Relaxed structures from a DFT study of these cases:
- solid Ta(C7H7)(C5H4Me) (C7H7 has SMILES C1=CC=C[CH-]C=C1); molecular crystal, 4 formula units per primitive cell
- gaseous Ta(C7H7)(C5H4Me) (C7H7 has SMILES C1=CC=C[CH-]C=C1); 4 formula units per primitive cell

They can include metastable forms, forms that only their symmetry keeps from distorting, and reference structures, such as a clean host or a free molecule. Many lattices were held, and may come from another functional.

The crystal (TaC13H14, net moment 4 μB), relaxed in rev-vdW-DF2 with the lattice free:
{"group": "P2_1/c", "cell": {"a": 12.315, "b": 8.042, "c": 11.374, "beta": 113.66}, "sites": [["C", "4e", 0.0906, 0.2104, 0.3194], ["C", "4e", 0.1098, 0.6801, 0.0125], ["C", "4e", 0.1199, 0.0945, 0.2418], ["C", "4e", 0.1682, 0.205, 0.9321], ["C", "4e", 0.1739, 0.5821, 0.124], ["C", "4e", 0.1943, 0.7306, 0.4801], ["C", "4e", 0.234, 0.036, 0.2566], ["C", "4e", 0.2943, 0.2137, 0.9945], ["C", "4e", 0.2979, 0.6116, 0.1621], ["C", "4e", 0.3101, 0.727, 0.0724], ["C", "4e", 0.347, 0.0793, 0.3531], ["C", "4e", 0.3738, 0.1904, 0.4591], ["C", "4e", 0.3955, 0.5433, 0.2797], ["H", "4e", 0.004, 0.7243, 0.2029], ["H", "4e", 0.0137, 0.6858, 0.9616], ["H", "4e", 0.0446, 0.0304, 0.1686], ["H", "4e", 0.1251, 0.1371, 0.985], ["H", "4e", 0.1357, 0.0003, 0.6737], ["H", "4e", 0.175, 0.6434, 0.401], ["H", "4e", 0.2341, 0.5661, 0.6932], ["H", "4e", 0.3331, 0.1518, 0.0878], ["H", "4e", 0.3812, 0.0887, 0.7946], ["H", "4e", 0.3939, 0.7235, 0.5761], ["H", "4e", 0.3996, 0.6109, 0.366], ["H", "4e", 0.4218, 0.0057, 0.3533], ["H", "4e", 0.4662, 0.1901, 0.5284], ["H", "4e", 0.4822, 0.5566, 0.2739], ["Ta", "4e", 0.2229, 0.0183, 0.4537]]}

A free molecule (13 C, 14 H and 1 Ta atoms, net moment 1 μB), relaxed in rev-vdW-DF2:
28
pbc="F F F"
H -1.632 1.243 2.558
H -3.09 1.889 1.771
H -1.494 2.571 1.38
H 1.629 -3.009 -0.062
H 1.846 -2.033 -2.207
H 1.449 -1.93 2.037
H 1.945 0.26 -2.784
H 1.453 0.39 2.51
H 1.842 2.146 -1.357
H 1.627 2.203 1
H -1.887 -2.428 -0.906
H -1.679 -0.407 -2.699
H -2.041 -1.331 1.566
H -1.705 1.928 -1.326
C -2.028 1.637 1.61
C 1.786 -1.927 -0.074
C 1.918 -1.339 -1.365
C 1.678 -1.277 1.191
C 1.977 0.042 -1.713
C 1.682 0.12 1.475
C 1.914 1.178 -0.854
C 1.787 1.212 0.566
C -1.858 -1.365 -0.675
C -1.749 -0.301 -1.619
C -1.938 -0.786 0.629
C -1.761 0.93 -0.893
C -1.883 0.638 0.502
Ta 0.21 -0.252 -0.259

A free molecule (13 C, 14 H and 1 Ta atoms, net moment 1 μB), relaxed in rev-vdW-DF2:
28
pbc="F F F"
H -2.642 1.143 -1.569
H -1.965 1.544 -3.164
H -1.408 2.417 -1.719
H -1.374 2.104 1.423
H -2.467 0.019 1.665
H 0.95 2.557 1.39
H -1.509 -2.129 1.92
H 2.752 1.035 1.583
H 0.781 -2.723 2.005
H 2.677 -1.314 1.856
H 0.651 -2.694 -1.608
H 2.527 -0.752 -1.822
H -1.785 -1.511 -1.708
H 1.242 1.622 -2.051
C -1.72 1.432 -2.094
C -0.725 1.258 1.666
C -1.384 0.002 1.813
C 0.675 1.53 1.645
C -0.807 -1.292 1.966
C 1.76 0.614 1.763
C 0.572 -1.65 2.015
C 1.714 -0.801 1.925
C 0.461 -1.627 -1.705
C 1.449 -0.604 -1.817
C -0.823 -1.002 -1.756
C 0.77 0.647 -1.937
C -0.64 0.409 -1.905
Ta 0.267 -0.234 0.221

A free molecule (13 C, 14 H and 1 Ta atoms, net moment 1 μB), relaxed in rev-vdW-DF2:
28
pbc="F F F"
H 1.084 -1.687 2.599
H 2.793 -1.933 2.171
H 1.514 -2.654 1.167
H -1.716 2.664 -1.517
H -1.139 1.011 -3.11
H -2.214 2.391 0.779
H -0.912 -1.325 -2.795
H -2.252 0.398 2.054
H -1.213 -2.583 -0.814
H -1.805 -1.817 1.345
H 1.553 2.786 0.301
H 2.241 1.32 -1.871
H 1.235 1.084 2.384
H 2.345 -1.28 -1.12
C 1.785 -1.765 1.755
C -1.804 1.629 -1.175
C -1.456 0.634 -2.134
C -2.105 1.465 0.209
C -1.321 -0.773 -1.945
C -2.127 0.265 0.976
C -1.503 -1.53 -0.751
C -1.859 -1.069 0.549
C 1.67 1.705 0.268
C 2.032 0.933 -0.876
C 1.501 0.806 1.365
C 2.084 -0.438 -0.479
C 1.761 -0.525 0.912
Ta -0.175 0.285 -0.248
